Relaxed structures: Fm-3m Al(111) on Fm-3m YB12(100)

17 cells of Al(111) on 4 of YB12(100), with [2-31] along [001]; the film is strained by +1.2% and −4.8% in the plane and +1.7% along its normal. The learned potential PET-MAD placed the film on the substrate, for up to three pairs of terminations. DFT then relaxed up to 6 Å on each side of the interface, with the rest of the substrate held and the rest of the film rigid, and the same atoms of each slab alone.

The interface (Al102B144Y12), relaxed in r2SCAN+rVV10:
258
Lattice="5.2946 5.2946 0 -10.5893 10.5893 0 0 0 38.4" pbc="T T F"
B -0.28 1.573 7.501
B -1.581 5.575 7.508
B 3.713 5.575 7.508
B -5.574 6.867 7.501
B -0.28 6.867 7.501
B -6.876 10.87 7.508
B -1.581 10.87 7.508
B -5.574 12.162 7.501
Y 2.63 2.656 7.627
Y -2.665 7.951 7.627
Y 2.63 7.951 7.627
Y -2.665 13.246 7.627
B -0.102 3.235 7.767
B -3.25 5.396 7.752
B 2.045 5.396 7.752
B -5.397 8.53 7.767
B -0.102 8.53 7.767
B -8.545 10.691 7.752
B -3.25 10.691 7.752
B -5.397 13.824 7.767
B -4.315 4.314 8.626
B 0.979 4.314 8.626
B -9.61 9.609 8.626
B -4.315 9.609 8.626
B 0.921 0.936 8.713
B -0.936 4.371 8.712
B 4.359 4.371 8.712
B -4.374 6.231 8.713
B 0.921 6.231 8.713
B -6.23 9.666 8.712
B -0.936 9.666 8.712
B -4.374 11.526 8.713
B -0.838 0.84 8.956
B -6.133 6.134 8.956
B -0.838 6.134 8.956
B -6.133 11.429 8.956
B -1.752 3.509 9.99
B 1.762 3.53 9.961
B -3.51 7.045 9.993
B 1.785 7.045 9.993
B -7.046 8.803 9.99
B -3.532 8.825 9.961
B -1.752 8.803 9.99
B 1.762 8.825 9.961
B -8.805 12.339 9.993
B -3.51 12.339 9.993
B -7.046 14.098 9.99
B -3.532 14.12 9.961
B -1.722 7.015 10.123
B 3.573 7.015 10.123
B -7.016 12.309 10.123
B -1.722 12.309 10.123
B -0.833 2.693 11.282
B 0.878 2.668 11.256
B -2.668 4.416 11.256
B 2.627 4.416 11.256
Y -5.286 5.285 11.259
Y 0.009 5.285 11.259
B -2.693 6.127 11.283
B 2.601 6.127 11.283
B -6.128 7.988 11.282
B -4.416 7.962 11.256
B -0.833 7.988 11.282
B 0.878 7.962 11.256
B -7.963 9.711 11.256
B -2.668 9.711 11.256
Y -10.58 10.58 11.259
Y -5.286 10.58 11.259
B -7.988 11.422 11.283
B -2.693 11.422 11.283
B -6.128 13.282 11.282
B -4.416 13.257 11.256
B -1.753 1.753 12.522
B 1.753 1.753 12.522
B -3.542 3.542 12.522
B -1.753 3.542 12.522
B 1.753 3.542 12.522
B 3.542 3.542 12.522
B -7.048 7.048 12.522
B -3.542 7.047 12.522
B -1.753 7.047 12.522
B 1.753 7.047 12.522
B -8.836 8.836 12.522
B -7.047 8.836 12.522
B -3.542 8.836 12.522
B -1.753 8.836 12.522
B -7.048 12.342 12.522
B -3.542 12.342 12.522
B -0.886 0.897 13.725
B 0.893 0.933 13.744
B 0.878 4.409 13.739
B -0.887 6.15 13.713
B -9.701 9.733 13.728
B -4.412 9.708 13.737
B -0.913 9.678 13.739
B -6.18 11.501 13.733
B -4.398 11.515 13.74
B -0.89 11.47 13.721
B -0.91 4.373 13.757
B 4.384 4.406 13.762
B -4.394 6.191 13.752
B 0.898 6.203 13.769
B -6.216 9.705 13.752
B 0.884 9.675 13.762
Y 2.627 7.943 14.889
Y -7.924 13.248 14.914
B 0.004 1.814 15.003
B -0.015 3.499 15.012
B -3.484 5.282 14.986
B -1.777 5.257 15.012
B 1.784 5.31 14.996
B 3.497 5.31 14.985
B -0.057 7.028 15.022
B -5.319 7.08 14.996
Y -7.937 7.964 15.042
B -0.052 8.739 14.984
B -5.303 8.8 14.99
B -7.114 10.637 14.982
B -3.499 10.611 14.978
B -1.806 10.585 14.98
B -8.815 10.658 15.005
B -5.283 12.439 14.987
B -5.268 14.151 15.013
Y -2.679 7.935 15.051
B 1.063 4.261 16.213
B 4.23 6.346 16.2
B 0.956 9.58 16.164
B -4.38 9.71 16.199
B -6.173 9.78 16.243
B -0.945 11.474 16.215
B -6.257 11.591 16.196
B 4.561 4.636 16.34
B -4.455 6.098 16.263
B -1.018 6.192 16.285
B -9.591 9.706 16.259
B -0.871 9.685 16.268
B -4.437 11.502 16.259
B 0.709 0.832 16.393
B -0.697 4.496 16.423
B 0.703 5.962 16.382
B 1.876 8.584 17.25
B 2.118 3.373 17.326
B 3.185 7.245 17.288
B -7.133 12.595 17.32
B -3.587 8.831 17.416
B 1.497 6.942 17.497
B -7.023 7.048 17.461
B -3.696 7.048 17.455
B -1.904 7.016 17.52
B -8.722 8.851 17.49
B -6.917 8.862 17.473
B -1.775 8.854 17.513
B -3.549 12.342 17.489
B -6.779 14.266 17.483
B 1.725 1.733 17.611
B -1.736 3.569 17.604
Al -5.163 10.554 18.202
Al -0.21 10.616 18.228
Al -9.863 10.645 18.559
Al -0.859 5.204 18.672
Al -5.351 7.941 18.907
Al -0.354 7.873 18.917
Al -5.111 13.267 18.856
Al -1.239 1.988 19.326
Al 1.099 3.293 19.332
Al -3.292 3.873 19.353
Al -3.064 6.482 19.447
Al -2.831 9.313 19.42
Al -7.646 9.413 19.431
Al -2.561 11.88 19.436
Al -7.458 11.989 19.404
Al 3.622 4.528 19.458
Al 1.525 6.046 19.47
Al 0.171 9.015 21.49
Al -4.569 9.272 21.539
Al -6.368 13.584 21.543
Al -0.445 3.408 21.585
Al -0.142 6.223 21.572
Al -4.855 6.492 21.562
Al 2.391 7.503 21.583
Al -2.303 7.799 21.619
Al -7.027 8.021 21.598
Al -9.239 9.576 21.596
Al -4.245 12.059 21.605
Al 1.7 1.81 21.66
Al 2.046 4.611 21.692
Al -2.594 5.002 21.682
Al 4.547 5.867 21.68
Al -2.006 10.544 21.68
Al -6.699 10.805 21.678
Al 0.171 1.895 23.966
Al 2.663 3.141 23.966
Al -2.009 3.452 23.966
Al 0.483 4.698 23.966
Al -4.189 5.009 23.966
Al 2.974 5.944 23.966
Al -1.697 6.255 23.966
Al -6.369 6.567 23.966
Al 0.794 7.501 23.966
Al -3.878 7.812 23.966
Al -1.386 9.058 23.966
Al -6.058 9.37 23.966
Al -3.566 10.616 23.966
Al -8.238 10.927 23.966
Al -5.746 12.173 23.966
Al -3.255 13.419 23.966
Al -5.435 14.976 23.966
Al -1.386 1.999 26.303
Al 1.106 3.245 26.303
Al 3.597 4.49 26.303
Al -1.075 4.802 26.303
Al 1.417 6.048 26.303
Al -3.255 6.359 26.303
Al -0.763 7.605 26.303
Al -5.435 7.916 26.303
Al 1.728 8.851 26.303
Al -2.943 9.162 26.303
Al -7.615 9.474 26.303
Al -0.452 10.408 26.303
Al -5.123 10.719 26.303
Al -9.795 11.031 26.303
Al -2.632 11.965 26.303
Al -7.303 12.277 26.303
Al -4.812 13.522 26.303
Al 1.702 1.764 28.636
Al -0.478 3.321 28.636
Al 2.014 4.567 28.636
Al -2.658 4.878 28.636
Al 4.505 5.812 28.636
Al -0.166 6.124 28.636
Al -4.838 6.435 28.636
Al 2.325 7.37 28.636
Al -2.346 7.681 28.636
Al -7.018 7.993 28.636
Al 0.145 8.927 28.636
Al -4.527 9.239 28.636
Al -9.198 9.55 28.636
Al -2.035 10.484 28.636
Al -6.707 10.796 28.636
Al -4.215 12.041 28.636
Al -6.395 13.599 28.636
Al 0.127 1.856 30.986
Al 2.619 3.102 30.986
Al -2.053 3.413 30.986
Al 0.439 4.659 30.986
Al -4.233 4.97 30.986
Al 2.93 5.905 30.986
Al -1.741 6.216 30.986
Al -6.413 6.528 30.986
Al 0.75 7.462 30.986
Al -3.921 7.773 30.986
Al -1.43 9.019 30.986
Al -6.101 9.331 30.986
Al -3.61 10.576 30.986
Al -8.282 10.888 30.986
Al -5.79 12.134 30.986
Al -3.298 13.379 30.986
Al -5.479 14.937 30.986

The strained slab of Fm-3m Al(111) alone (Al102), relaxed in r2SCAN+rVV10:
102
Lattice="5.2946 5.2946 0 -10.5893 10.5893 0 0 0 25.6" pbc="T T F"
Al -1.463 2.096 6.99
Al 1.028 3.342 6.99
Al -3.643 3.654 6.99
Al 3.52 4.588 6.99
Al -1.152 4.899 6.99
Al 1.34 6.145 6.99
Al -3.332 6.457 6.99
Al -0.84 7.703 6.99
Al -5.511 8.014 6.991
Al -3.02 9.26 6.99
Al -7.692 9.572 6.99
Al -0.529 10.506 6.99
Al -5.2 10.818 6.99
Al -9.872 11.128 6.99
Al -2.708 12.063 6.99
Al -7.38 12.374 6.99
Al -4.889 13.62 6.99
Al 1.633 1.834 9.315
Al -0.547 3.391 9.315
Al 1.945 4.637 9.315
Al -2.727 4.948 9.315
Al 4.436 5.883 9.315
Al -0.235 6.194 9.315
Al -4.907 6.506 9.315
Al 2.256 7.44 9.315
Al -2.416 7.751 9.315
Al -7.087 8.063 9.315
Al 0.076 8.997 9.315
Al -4.596 9.309 9.315
Al -9.268 9.62 9.315
Al -2.104 10.554 9.315
Al -6.776 10.866 9.315
Al -4.284 12.112 9.315
Al -6.465 13.669 9.315
Al 0.049 1.925 11.631
Al 2.541 3.171 11.631
Al -2.131 3.483 11.631
Al 0.36 4.728 11.631
Al -4.311 5.04 11.631
Al 2.852 5.974 11.631
Al -1.82 6.286 11.631
Al -6.491 6.597 11.631
Al 0.672 7.531 11.631
Al -4 7.843 11.631
Al -1.508 9.089 11.631
Al -6.18 9.4 11.631
Al -3.688 10.646 11.631
Al -8.36 10.957 11.631
Al -5.869 12.203 11.631
Al -3.377 13.449 11.631
Al -5.557 15.006 11.631
Al -1.508 2.029 13.967
Al 0.983 3.275 13.967
Al 3.475 4.521 13.967
Al -1.197 4.832 13.967
Al 1.295 6.078 13.967
Al -3.377 6.39 13.967
Al -0.885 7.635 13.967
Al -5.557 7.947 13.967
Al 1.606 8.881 13.967
Al -3.065 9.193 13.967
Al -7.737 9.504 13.967
Al -0.574 10.438 13.967
Al -5.246 10.75 13.967
Al -9.917 11.061 13.967
Al -2.754 11.996 13.967
Al -7.426 12.307 13.967
Al -4.934 13.553 13.967
Al 1.58 1.794 16.3
Al -0.6 3.351 16.3
Al 1.892 4.597 16.3
Al -2.78 4.909 16.3
Al 4.383 5.843 16.3
Al -0.289 6.154 16.3
Al -4.96 6.466 16.3
Al 2.203 7.4 16.3
Al -2.469 7.712 16.3
Al -7.141 8.023 16.3
Al 0.023 8.957 16.3
Al -4.649 9.269 16.3
Al -9.321 9.58 16.3
Al -2.157 10.515 16.3
Al -6.829 10.826 16.3
Al -4.337 12.072 16.3
Al -6.518 13.629 16.3
Al 0.005 1.886 18.651
Al 2.497 3.132 18.651
Al -2.175 3.444 18.651
Al 0.317 4.689 18.651
Al -4.355 5.001 18.651
Al 2.808 5.935 18.651
Al -1.863 6.247 18.651
Al -6.535 6.558 18.651
Al 0.628 7.492 18.651
Al -4.043 7.804 18.651
Al -1.552 9.05 18.651
Al -6.224 9.361 18.651
Al -3.732 10.607 18.651
Al -8.404 10.918 18.651
Al -5.912 12.164 18.651
Al -3.421 13.41 18.651
Al -5.601 14.967 18.651

The interface (Al102B144Y12), relaxed in r2SCAN+rVV10:
258
Lattice="5.2946 5.2946 0 -10.5893 10.5893 0 0 0 38.4" pbc="T T F"
B -1 4.289 7.353
B -4.699 4.701 7.387
B 0.596 4.701 7.387
B -0.598 5.892 7.402
B 4.696 5.892 7.402
B -4.286 6.298 7.355
B 1.008 6.298 7.355
B -6.295 9.584 7.353
B -1 9.583 7.353
B -9.994 9.996 7.387
B -4.699 9.996 7.387
B -5.893 11.186 7.402
B -0.598 11.186 7.402
B -9.581 11.592 7.355
B -4.286 11.592 7.355
B -6.295 14.878 7.353
B -1.981 3.313 8.212
B 3.313 3.313 8.212
B -3.309 7.278 8.214
B 1.986 7.278 8.214
B -7.276 8.607 8.212
B -1.981 8.607 8.212
B -8.603 12.573 8.214
B -3.309 12.573 8.214
B -1.613 1.615 8.42
B -3.679 3.678 8.406
B 1.615 3.678 8.406
B -6.907 6.91 8.42
B -1.613 6.91 8.42
B -8.974 8.973 8.406
B -3.679 8.973 8.406
B -6.907 12.204 8.42
B 0.867 2.636 9.64
B -0.863 2.662 9.641
B -2.64 4.429 9.64
B 2.654 4.429 9.64
B -2.666 6.158 9.641
B 2.629 6.158 9.641
B -4.427 7.931 9.64
B 0.867 7.931 9.64
B -6.158 7.957 9.641
B -0.863 7.957 9.641
B -7.935 9.723 9.64
B -2.64 9.723 9.64
B -7.96 11.453 9.641
B -2.666 11.453 9.641
B -4.427 13.226 9.64
B -6.158 13.252 9.641
Y 0 5.292 9.831
Y -5.295 10.586 9.831
Y 0 10.586 9.831
Y -5.295 15.881 9.831
B 1.737 1.737 10.908
B -1.774 1.776 10.931
B -3.516 3.517 10.937
B 1.779 3.517 10.937
B -1.736 3.559 10.907
B 3.558 3.559 10.907
B -3.558 7.032 10.908
B 1.737 7.032 10.908
B -7.069 7.071 10.931
B -1.775 7.07 10.931
B -8.811 8.812 10.937
B -3.516 8.812 10.937
B -7.031 8.854 10.907
B -1.736 8.854 10.907
B -3.558 12.327 10.908
B -7.069 12.365 10.931
B -0.894 0.894 12.146
B 0.894 0.894 12.146
B -4.4 4.4 12.146
B -0.894 4.4 12.146
B 0.894 4.4 12.146
B 4.4 4.4 12.146
B -6.189 6.189 12.146
B -4.4 6.189 12.146
B -0.894 6.189 12.146
B 0.894 6.189 12.146
B -9.695 9.695 12.146
B -6.189 9.695 12.146
B -4.4 9.695 12.146
B -0.894 9.695 12.146
B -6.189 11.484 12.146
B -4.4 11.484 12.146
B -0.032 1.798 13.383
Y -2.64 2.648 13.425
Y 2.645 2.649 13.398
B -0.023 3.503 13.391
B -3.496 5.331 13.414
B -1.782 5.338 13.43
B 1.793 5.32 13.394
B 3.497 5.329 13.387
B -5.264 7.094 13.416
B -0.041 7.077 13.434
B -5.242 8.806 13.436
B -0.026 8.789 13.412
B -3.519 10.542 13.443
B -8.796 10.559 13.389
B -7.093 10.572 13.387
B -1.803 10.559 13.411
B -5.269 12.38 13.392
Y -2.658 13.235 13.431
B -5.268 14.086 13.383
Y -2.649 7.94 13.505
B -0.889 0.897 14.647
B 0.879 0.884 14.595
B -4.372 4.381 14.621
B 0.908 4.388 14.604
B 4.41 4.414 14.595
B -6.205 11.495 14.598
B -0.925 11.499 14.624
B -4.414 14.986 14.647
B -0.872 4.416 14.68
B -4.389 6.204 14.721
B 0.886 6.173 14.683
B -6.199 9.701 14.662
B -0.908 9.685 14.708
B -4.423 11.475 14.694
B -0.91 6.201 14.751
B -4.4 9.685 14.777
B 1.721 1.737 15.775
B -3.447 3.489 15.765
B 1.754 3.521 15.775
B -7.058 12.357 15.767
B -1.845 12.38 15.781
B -7.021 14.148 15.773
B -1.66 3.544 15.933
B 1.773 6.975 15.937
B -7.085 8.893 15.898
B -1.664 1.692 15.955
B -3.632 12.341 15.956
B -3.637 14.181 15.955
B -3.554 7.035 16.1
B -1.731 8.864 16.083
B -1.688 6.991 16.152
B -3.6 8.903 16.188
Y -5.288 5.302 16.936
B 2.659 4.264 17.022
Y 0.041 5.289 17.025
B -7.96 9.85 17.049
Y -10.577 10.596 16.988
Y -5.39 10.612 17.007
B -7.951 11.574 17.006
B -0.699 2.676 17.118
B 1.051 2.65 17.111
B 2.655 6.009 17.103
B -6.37 7.776 17.087
B 1.086 8.149 17.126
B -4.597 13.216 17.145
B -6.36 13.252 17.09
B -2.828 4.224 17.162
B -0.62 8.007 17.209
B -2.442 11.677 17.213
B -2.701 5.951 17.315
B -4.674 7.891 17.307
B -2.563 9.93 17.33
Al 3.003 7.475 18.8
Al -8.138 12.571 19.05
Al -1.655 7.591 19.138
Al 2.692 4.829 19.212
Al -3.82 9.228 19.223
Al -3.578 12.157 19.234
Al 0.126 3.205 19.316
Al -6.346 8.076 19.286
Al -8.512 9.688 19.317
Al -5.686 13.665 19.297
Al -2.032 4.926 19.395
Al -4.132 6.55 19.358
Al 0.775 8.882 19.436
Al -1.453 10.455 19.508
Al -0.14 0.561 19.841
Al 0.502 6.149 19.807
Al -5.987 10.876 19.839
Al -7.96 8.128 21.641
Al -7.354 13.709 21.569
Al -1.439 3.411 21.692
Al -3.618 5.016 21.75
Al -3.265 7.831 21.663
Al -3.015 10.621 21.732
Al -5.777 6.567 21.77
Al -0.81 9.05 21.782
Al -7.696 10.919 21.825
Al 0.786 1.941 21.859
Al 1.071 4.663 21.882
Al 3.508 5.918 21.855
Al -1.144 6.23 21.853
Al 1.401 7.547 21.858
Al -5.456 9.322 21.881
Al -5.136 12.212 21.889
Al -4.85 14.946 21.895
Al -0.811 1.971 24.146
Al 1.68 3.217 24.146
Al -2.992 3.528 24.146
Al 4.172 4.462 24.146
Al -0.5 4.774 24.146
Al 1.992 6.02 24.146
Al -2.68 6.331 24.146
Al -0.189 7.577 24.146
Al -4.86 7.888 24.146
Al -2.369 9.134 24.146
Al -7.04 9.446 24.146
Al 0.123 10.38 24.146
Al -4.549 10.691 24.146
Al -9.221 11.003 24.146
Al -2.057 11.937 24.146
Al -6.729 12.249 24.146
Al -4.237 13.495 24.146
Al -0.189 0.517 26.482
Al 0.123 3.32 26.482
Al 2.614 4.566 26.482
Al -2.057 4.878 26.482
Al 0.434 6.124 26.482
Al -4.237 6.435 26.482
Al 2.926 7.369 26.482
Al -1.746 7.681 26.482
Al -6.418 7.992 26.482
Al 0.746 8.927 26.482
Al -3.926 9.238 26.482
Al -8.598 9.55 26.482
Al -1.434 10.484 26.482
Al -6.106 10.795 26.482
Al -3.615 12.041 26.482
Al -8.286 12.353 26.482
Al -5.795 13.598 26.482
Al 0.72 1.84 28.815
Al -1.461 3.397 28.815
Al 1.031 4.643 28.815
Al -3.641 4.954 28.815
Al 3.523 5.888 28.815
Al -1.149 6.2 28.815
Al -5.821 6.511 28.815
Al 1.343 7.446 28.815
Al -3.329 7.757 28.815
Al -8.001 8.069 28.815
Al -0.838 9.003 28.815
Al -5.509 9.315 28.815
Al -3.018 10.56 28.815
Al -7.689 10.872 28.815
Al -5.198 12.117 28.815
Al -7.378 13.675 28.815
Al -4.887 14.921 28.815
Al -0.855 1.932 31.166
Al 1.636 3.178 31.166
Al -3.035 3.489 31.166
Al 4.128 4.423 31.166
Al -0.544 4.735 31.166
Al 1.948 5.981 31.166
Al -2.724 6.292 31.166
Al -0.232 7.538 31.166
Al -4.904 7.849 31.166
Al -2.412 9.095 31.166
Al -7.084 9.407 31.166
Al 0.079 10.341 31.166
Al -4.593 10.652 31.166
Al -9.264 10.964 31.166
Al -2.101 11.898 31.166
Al -6.773 12.21 31.166
Al -4.281 13.455 31.166
